Relaxed structures from a DFT study of Ir(acac)3 adsorbed on bare Ir(111)

They can include metastable forms and reference structures, such as a clean host or a free molecule. Learned potentials proposed many of the starting structures, and made any amorphous part.

A slab (C15H21Ir101O6), relaxed in r2SCAN+rVV10 with the first 50 atoms held:
143
Lattice="13.5546 0 0 -6.7773 11.7386 0 0 0 31" pbc="T T F"
Ir 0 1.565 5
Ir 2.711 1.565 5
Ir 5.422 1.565 5
Ir 8.133 1.565 5
Ir 10.844 1.565 5
Ir -1.355 3.913 5
Ir 1.355 3.913 5
Ir 4.066 3.913 5
Ir 6.777 3.913 5
Ir 9.488 3.913 5
Ir -2.711 6.261 5
Ir 0 6.261 5
Ir 2.711 6.261 5
Ir 5.422 6.261 5
Ir 8.133 6.261 5
Ir -4.066 8.608 5
Ir -1.355 8.608 5
Ir 1.355 8.608 5
Ir 4.066 8.608 5
Ir 6.777 8.608 5
Ir -5.422 10.956 5
Ir -2.711 10.956 5
Ir 0 10.956 5
Ir 2.711 10.956 5
Ir 5.422 10.956 5
Ir 1.355 0.783 7.213
Ir 4.066 0.783 7.213
Ir 6.777 0.783 7.213
Ir 9.488 0.783 7.213
Ir 12.199 0.783 7.213
Ir 0 3.13 7.213
Ir 2.711 3.13 7.213
Ir 5.422 3.13 7.213
Ir 8.133 3.13 7.213
Ir 10.844 3.13 7.213
Ir -1.355 5.478 7.213
Ir 1.355 5.478 7.213
Ir 4.066 5.478 7.213
Ir 6.777 5.478 7.213
Ir 9.488 5.478 7.213
Ir -2.711 7.826 7.213
Ir 0 7.826 7.213
Ir 2.711 7.826 7.213
Ir 5.422 7.826 7.213
Ir 8.133 7.826 7.213
Ir -4.066 10.174 7.213
Ir -1.355 10.174 7.213
Ir 1.355 10.174 7.213
Ir 4.066 10.174 7.213
Ir 6.777 10.174 7.213
Ir -0.003 0.005 9.399
Ir 5.412 0.003 9.41
Ir 8.125 0.004 9.392
Ir 10.844 0.001 9.383
Ir 1.337 2.346 9.434
Ir 4.057 2.332 9.429
Ir 6.758 2.338 9.405
Ir -1.356 2.358 9.404
Ir 9.491 2.352 9.391
Ir -2.691 4.693 9.399
Ir 0.005 4.695 9.395
Ir 2.714 4.685 9.438
Ir 5.404 4.68 9.413
Ir 8.135 4.694 9.386
Ir -4.058 7.044 9.388
Ir -1.359 7.049 9.39
Ir 1.355 7.043 9.39
Ir 4.066 7.039 9.382
Ir 6.778 7.035 9.384
Ir -5.421 9.389 9.385
Ir -2.712 9.41 9.404
Ir -0.006 9.399 9.394
Ir 2.708 9.391 9.386
Ir 5.419 9.387 9.384
Ir -4.066 11.734 9.385
Ir 2.655 1.523 11.539
Ir 10.795 1.553 11.548
Ir 6.843 3.953 11.544
Ir -5.456 10.898 11.54
Ir -0.066 1.496 11.649
Ir 8.145 1.563 11.56
Ir 1.368 3.933 11.559
Ir 4.071 3.923 11.63
Ir 9.515 3.919 11.563
Ir -2.702 6.258 11.566
Ir -0.006 6.312 11.561
Ir 2.719 6.291 11.563
Ir 5.427 6.276 11.566
Ir 8.149 6.278 11.564
Ir -4.062 8.608 11.567
Ir -1.36 8.624 11.567
Ir 1.359 8.612 11.568
Ir 4.062 8.604 11.565
Ir 6.77 8.586 11.566
Ir 0.026 10.94 11.562
Ir 5.403 10.925 11.556
Ir 2.709 10.955 11.566
Ir 5.479 1.616 11.746
Ir -1.295 3.935 11.717
Ir -2.73 10.991 11.706
O 2.642 1.035 13.547
C -0.363 3.483 13.634
O 1.052 3.747 13.552
C 3.788 0.178 13.652
H 11.882 1.794 13.74
C -0.592 1.999 13.706
O 4.134 3.35 13.747
C 5.028 0.986 13.763
C 5.18 2.42 13.764
H 6.65 3.975 14.047
H 5.866 0.447 14.197
H 7.235 2.342 14.433
H -4.077 10.239 14.424
C 6.371 3.004 14.476
H -0.76 5.377 14.57
Ir 2.428 2.704 14.71
C -0.964 4.32 14.742
H -2.34 10.174 14.722
C -3.205 10.838 14.689
H 5.192 11.495 14.699
C -0.019 1.235 14.801
H -2.045 4.173 14.781
H 6.838 10.869 14.793
C 6.166 11.651 15.161
O 0.93 1.634 15.537
H 6.089 3.188 15.52
H -0.52 4.029 15.702
H -3.358 11.292 15.672
O 2.237 4.397 15.756
O 3.66 1.83 16.026
H 6.108 11.554 16.246
H 3.107 6.739 16.596
C 2.914 4.64 16.806
C 4.069 2.436 17.08
H 5.801 1.222 17.328
C 2.731 6.029 17.337
C 3.77 3.742 17.461
H 1.667 6.234 17.463
C 4.969 1.59 17.932
H 4.417 0.716 18.281
H 3.251 6.181 18.279
H 4.244 4.099 18.364
H 5.355 2.137 18.789

The free adsorbate (C15H21IrO6), relaxed in r2SCAN+rVV10:
43
C15H21IrO6
Ir -0.02 0 -0.001
C -2.824 1.238 -2.95
C -2.264 0.59 -1.718
O -1.01 0.767 -1.566
C -3.114 -0.122 -0.864
C -2.778 -0.785 0.322
C -3.845 -1.498 1.1
O -1.617 -0.864 0.845
H -2.644 2.314 -2.904
H -2.297 0.863 -3.829
H -3.89 1.056 -3.063
H -4.154 -0.165 -1.154
H -4.824 -1.406 0.636
H -3.886 -1.095 2.114
H -3.583 -2.554 1.187
C 2.186 -0.934 3.512
C 1.317 -0.179 2.549
O 1.082 -0.808 1.464
C 0.847 1.094 2.893
C 0.035 1.942 2.131
C -0.372 3.276 2.688
O -0.423 1.71 0.963
H 2.358 -0.381 4.433
H 1.718 -1.891 3.746
H 3.144 -1.154 3.038
H 1.146 1.466 3.863
H -0.03 4.065 2.016
H 0.032 3.447 3.683
H -1.461 3.336 2.724
C 3.597 1.154 -1.915
C 2.415 0.321 -1.514
O 1.619 0.91 -0.709
C 2.275 -0.974 -2.026
C 1.249 -1.891 -1.771
C 1.275 -3.237 -2.436
O 0.245 -1.714 -1.004
H 4.15 1.451 -1.022
H 3.246 2.07 -2.393
H 4.263 0.625 -2.593
H 3.051 -1.304 -2.702
H 1.266 -4.015 -1.671
H 0.37 -3.363 -3.032
H 2.147 -3.365 -3.073

A slab (C15H21Ir101O6), relaxed in rev-vdW-DF2 with the first 50 atoms held:
143
Lattice="13.6427 0 0 -6.8213 11.8149 0 0 0 31.2015" pbc="T T F"
Ir 0 1.575 5.032
Ir 2.729 1.575 5.032
Ir 5.457 1.575 5.032
Ir 8.186 1.575 5.032
Ir 10.914 1.575 5.032
Ir -1.364 3.938 5.032
Ir 1.364 3.938 5.032
Ir 4.092 3.938 5.032
Ir 6.821 3.938 5.032
Ir 9.55 3.938 5.032
Ir -2.729 6.302 5.032
Ir 0 6.302 5.032
Ir 2.729 6.302 5.032
Ir 5.457 6.302 5.032
Ir 8.186 6.302 5.032
Ir -4.092 8.664 5.032
Ir -1.364 8.664 5.032
Ir 1.364 8.664 5.032
Ir 4.092 8.664 5.032
Ir 6.821 8.664 5.032
Ir -5.457 11.027 5.032
Ir -2.729 11.027 5.032
Ir 0 11.027 5.032
Ir 2.729 11.027 5.032
Ir 5.457 11.027 5.032
Ir 1.364 0.788 7.26
Ir 4.092 0.788 7.26
Ir 6.821 0.788 7.26
Ir 9.55 0.788 7.26
Ir 12.278 0.788 7.26
Ir 0 3.15 7.26
Ir 2.729 3.15 7.26
Ir 5.457 3.15 7.26
Ir 8.186 3.15 7.26
Ir 10.914 3.15 7.26
Ir -1.364 5.514 7.26
Ir 1.364 5.514 7.26
Ir 4.092 5.514 7.26
Ir 6.821 5.514 7.26
Ir 9.55 5.514 7.26
Ir -2.729 7.877 7.26
Ir 0 7.877 7.26
Ir 2.729 7.877 7.26
Ir 5.457 7.877 7.26
Ir 8.186 7.877 7.26
Ir -4.092 10.24 7.26
Ir -1.364 10.24 7.26
Ir 1.364 10.24 7.26
Ir 4.092 10.24 7.26
Ir 6.821 10.24 7.26
Ir 10.914 0.001 9.443
Ir 8.189 4.725 9.444
Ir -4.084 7.09 9.448
Ir -1.368 7.095 9.449
Ir 1.364 7.09 9.45
Ir 4.092 7.085 9.443
Ir 6.822 7.081 9.444
Ir -5.457 9.449 9.444
Ir 5.454 9.448 9.444
Ir 2.726 9.453 9.446
Ir -4.093 11.811 9.447
Ir -0.004 0.006 9.458
Ir 5.446 0.004 9.473
Ir 8.177 0.004 9.452
Ir 4.083 2.347 9.491
Ir -1.365 2.373 9.467
Ir 1.345 2.36 9.495
Ir 6.8 2.352 9.467
Ir 9.551 2.367 9.45
Ir -2.708 4.722 9.461
Ir 0.005 4.725 9.456
Ir 2.731 4.715 9.497
Ir 5.439 4.71 9.473
Ir -2.73 9.473 9.466
Ir -0.006 9.46 9.454
Ir 2.671 1.536 11.612
Ir 8.197 1.574 11.636
Ir 10.863 1.562 11.623
Ir 9.576 3.946 11.638
Ir 1.379 3.959 11.632
Ir 6.886 3.98 11.617
Ir -2.72 6.299 11.641
Ir 2.736 6.333 11.638
Ir 5.462 6.317 11.64
Ir 8.201 6.318 11.639
Ir -0.007 6.354 11.636
Ir 6.813 8.643 11.64
Ir -4.09 8.663 11.642
Ir -1.369 8.681 11.643
Ir 1.367 8.669 11.643
Ir 4.088 8.661 11.64
Ir -5.494 10.969 11.615
Ir 0.025 11.012 11.637
Ir 2.725 11.026 11.641
Ir 5.436 10.997 11.63
Ir -0.067 1.503 11.724
Ir 4.098 3.951 11.703
Ir 5.514 1.628 11.822
Ir -1.301 3.959 11.79
Ir -2.749 11.064 11.777
O 2.654 1.037 13.631
O 1.06 3.764 13.637
C 3.809 0.176 13.737
C -0.364 3.5 13.72
C 5.052 0.984 13.846
H 11.955 1.81 13.818
C -0.598 2.013 13.794
O 4.155 3.361 13.838
C 5.208 2.424 13.853
H 6.685 3.983 14.153
H 5.894 0.439 14.286
H 7.267 2.336 14.539
H -4.111 10.306 14.515
C 6.397 3.005 14.581
H -0.76 5.407 14.66
Ir 2.44 2.712 14.802
C -0.967 4.341 14.831
H -2.36 10.239 14.813
C -3.231 10.909 14.778
H 5.202 11.592 14.805
C -0.03 1.247 14.895
H -2.056 4.195 14.869
H 6.851 10.941 14.949
C 6.179 11.75 15.281
O 0.936 1.641 15.63
H 6.109 3.186 15.632
H -0.524 4.048 15.8
H -3.383 11.367 15.768
O 2.248 4.411 15.851
O 3.671 1.831 16.13
H 6.096 11.685 16.376
H 3.195 6.755 16.739
C 2.913 4.65 16.921
C 4.06 2.432 17.206
C 2.734 6.047 17.446
H 5.778 1.18 17.481
H 1.664 6.293 17.494
C 3.754 3.741 17.589
C 4.94 1.573 18.075
H 4.364 0.707 18.435
H 3.191 6.179 18.433
H 4.212 4.093 18.512
H 5.331 2.126 18.936

A slab (C15H21Ir101O6), relaxed in vdW-DF2 with the first 50 atoms held:
143
Lattice="14.0913 0 0 -7.0457 12.2034 0 0 0 32.2276" pbc="T T F"
Ir 0 1.627 5.198
Ir 2.818 1.627 5.198
Ir 5.637 1.627 5.198
Ir 8.455 1.627 5.198
Ir 11.273 1.627 5.198
Ir -1.409 4.068 5.198
Ir 1.409 4.068 5.198
Ir 4.227 4.068 5.198
Ir 7.045 4.068 5.198
Ir 9.864 4.068 5.198
Ir -2.818 6.509 5.198
Ir 0 6.509 5.198
Ir 2.818 6.509 5.198
Ir 5.637 6.509 5.198
Ir 8.455 6.509 5.198
Ir -4.227 8.949 5.198
Ir -1.409 8.949 5.198
Ir 1.409 8.949 5.198
Ir 4.227 8.949 5.198
Ir 7.045 8.949 5.198
Ir -5.637 11.39 5.198
Ir -2.818 11.39 5.198
Ir 0 11.39 5.198
Ir 2.818 11.39 5.198
Ir 5.637 11.39 5.198
Ir 1.409 0.814 7.499
Ir 4.227 0.814 7.499
Ir 7.045 0.814 7.499
Ir 9.864 0.814 7.499
Ir 12.682 0.814 7.499
Ir 0 3.254 7.499
Ir 2.818 3.254 7.499
Ir 5.637 3.254 7.499
Ir 8.455 3.254 7.499
Ir 11.273 3.254 7.499
Ir -1.409 5.695 7.499
Ir 1.409 5.695 7.499
Ir 4.227 5.695 7.499
Ir 7.045 5.695 7.499
Ir 9.864 5.695 7.499
Ir -2.818 8.136 7.499
Ir 0 8.136 7.499
Ir 2.818 8.136 7.499
Ir 5.637 8.136 7.499
Ir 8.455 8.136 7.499
Ir -4.227 10.577 7.499
Ir -1.409 10.577 7.499
Ir 1.409 10.577 7.499
Ir 4.227 10.577 7.499
Ir 7.045 10.577 7.499
Ir 11.271 0.001 9.742
Ir 8.461 4.884 9.741
Ir 4.224 7.319 9.743
Ir 7.046 7.316 9.745
Ir -5.638 9.763 9.745
Ir 2.812 9.765 9.747
Ir 5.631 9.761 9.746
Ir -4.23 12.202 9.749
Ir -0.005 0.015 9.77
Ir 5.622 0.007 9.78
Ir 8.441 0.007 9.753
Ir 1.385 2.441 9.808
Ir 4.212 2.421 9.797
Ir 7.013 2.429 9.778
Ir 9.863 2.449 9.751
Ir -1.411 2.453 9.773
Ir -2.793 4.877 9.765
Ir 0.004 4.878 9.759
Ir 2.818 4.869 9.813
Ir 5.612 4.864 9.777
Ir -4.217 7.325 9.753
Ir -1.417 7.329 9.752
Ir 1.405 7.324 9.754
Ir -2.822 9.793 9.774
Ir -0.011 9.773 9.757
Ir 2.746 1.579 11.982
Ir 8.462 1.628 12.015
Ir 11.204 1.609 11.994
Ir 1.433 4.095 12.014
Ir 7.127 4.12 11.987
Ir 9.9 4.075 12.017
Ir -2.806 6.497 12.022
Ir 2.828 6.548 12.019
Ir 5.646 6.526 12.019
Ir 8.473 6.534 12.018
Ir -0.014 6.574 12.016
Ir 4.22 8.945 12.02
Ir 7.036 8.922 12.019
Ir -4.22 8.956 12.025
Ir -1.417 8.976 12.024
Ir 1.414 8.957 12.024
Ir -5.681 11.322 11.992
Ir 0.025 11.369 12.015
Ir 2.813 11.389 12.02
Ir 5.61 11.356 12.008
Ir -0.097 1.534 12.14
Ir 4.243 4.09 12.075
Ir 5.714 1.693 12.231
Ir -1.324 4.103 12.229
Ir -2.837 11.442 12.209
O 2.771 1.09 14.077
O 1.095 3.859 14.077
C 3.949 0.247 14.211
C -0.346 3.608 14.199
C 5.194 1.064 14.336
H 12.399 1.929 14.304
C -0.618 2.123 14.306
C 5.349 2.495 14.402
O 4.313 3.436 14.352
H 6.032 0.51 14.748
H 6.84 4.038 14.731
H -4.189 10.769 15.031
H 7.423 2.394 15.066
C 6.562 3.06 15.129
H -0.691 5.537 15.135
Ir 2.516 2.795 15.307
C -0.919 4.487 15.318
H -2.445 10.706 15.323
C -3.312 11.369 15.276
H 5.413 12.06 15.275
C -0.051 1.343 15.398
H -2.002 4.365 15.378
H 7.039 11.419 15.565
C 13.396 0.033 15.8
O 0.944 1.7 16.121
H 6.288 3.201 16.182
H -0.472 4.199 16.277
H -3.459 11.837 16.253
O 2.299 4.533 16.404
O 3.754 1.929 16.73
H 13.231 0.025 16.88
H 3.164 6.891 17.325
C 2.944 4.77 17.494
C 4.115 2.552 17.81
C 2.739 6.173 18.032
H 1.671 6.386 18.106
H 5.882 1.38 18.154
C 3.783 3.864 18.18
C 5.002 1.711 18.711
H 4.46 0.815 19.023
H 3.207 6.311 19.005
H 4.216 4.222 19.103
H 5.323 2.26 19.594

The free adsorbate (C15H21IrO6), relaxed in rev-vdW-DF2:
43
C15H21IrO6
Ir 0.001 0.001 0
C 2.193 -0.109 -3.663
C 1.519 0.437 -2.432
O 0.977 -0.465 -1.695
C 1.531 1.82 -2.185
C 0.959 2.507 -1.102
C 1.086 4.005 -1.014
O 0.304 1.984 -0.127
H 2.651 0.681 -4.268
H 2.966 -0.833 -3.367
H 1.458 -0.653 -4.275
H 2.047 2.433 -2.922
H 1.641 4.423 -1.861
H 1.595 4.277 -0.078
H 0.083 4.455 -0.979
C -1.528 0.681 3.929
C -0.549 0.398 2.82
O -1.084 0.372 1.651
C 0.808 0.197 3.12
C 1.857 -0.078 2.228
C 3.257 -0.258 2.751
O 1.76 -0.205 0.952
H -1.043 0.707 4.911
H -2.023 1.645 3.743
H -2.312 -0.09 3.933
H 1.08 0.263 4.172
H 3.629 -1.253 2.465
H 3.308 -0.152 3.84
H 3.923 0.482 2.284
C -1.318 -4.059 0.127
C -1.294 -2.587 -0.191
O -0.265 -1.974 0.273
C -2.34 -2.017 -0.935
C -2.49 -0.675 -1.322
C -3.692 -0.259 -2.129
O -1.686 0.291 -1.054
H -0.411 -4.535 -0.275
H -2.201 -4.557 -0.287
H -1.3 -4.201 1.218
H -3.129 -2.697 -1.25
H -4.243 0.524 -1.588
H -3.361 0.178 -3.083
H -4.364 -1.1 -2.333

The free adsorbate (C15H21IrO6), relaxed in vdW-DF2:
43
C15H21IrO6
Ir 0.002 0.001 -0.001
C 2.237 -0.073 -3.723
C 1.551 0.468 -2.48
O 1.005 -0.448 -1.751
C 1.561 1.854 -2.226
C 0.99 2.548 -1.141
C 1.12 4.06 -1.063
O 0.333 2.035 -0.154
H 2.689 0.718 -4.319
H 3.008 -0.788 -3.429
H 1.51 -0.612 -4.335
H 2.073 2.463 -2.957
H 1.674 4.467 -1.906
H 1.625 4.334 -0.134
H 0.125 4.508 -1.036
C -1.52 0.688 4.008
C -0.541 0.401 2.882
O -1.091 0.372 1.713
C 0.822 0.2 3.177
C 1.879 -0.074 2.287
C 3.288 -0.257 2.826
O 1.796 -0.199 1.003
H -1.031 0.711 4.98
H -2.008 1.648 3.827
H -2.3 -0.077 4.015
H 1.092 0.266 4.222
H 3.657 -1.246 2.546
H 3.33 -0.151 3.908
H 3.952 0.479 2.366
C -1.369 -4.118 0.109
C -1.338 -2.632 -0.204
O -0.3 -2.025 0.27
C -2.384 -2.054 -0.95
C -2.539 -0.71 -1.344
C -3.757 -0.3 -2.155
O -1.735 0.269 -1.087
H -0.474 -4.593 -0.299
H -2.252 -4.605 -0.301
H -1.349 -4.263 1.191
H -3.168 -2.729 -1.262
H -4.305 0.477 -1.618
H -3.433 0.13 -3.106
H -4.421 -1.14 -2.35
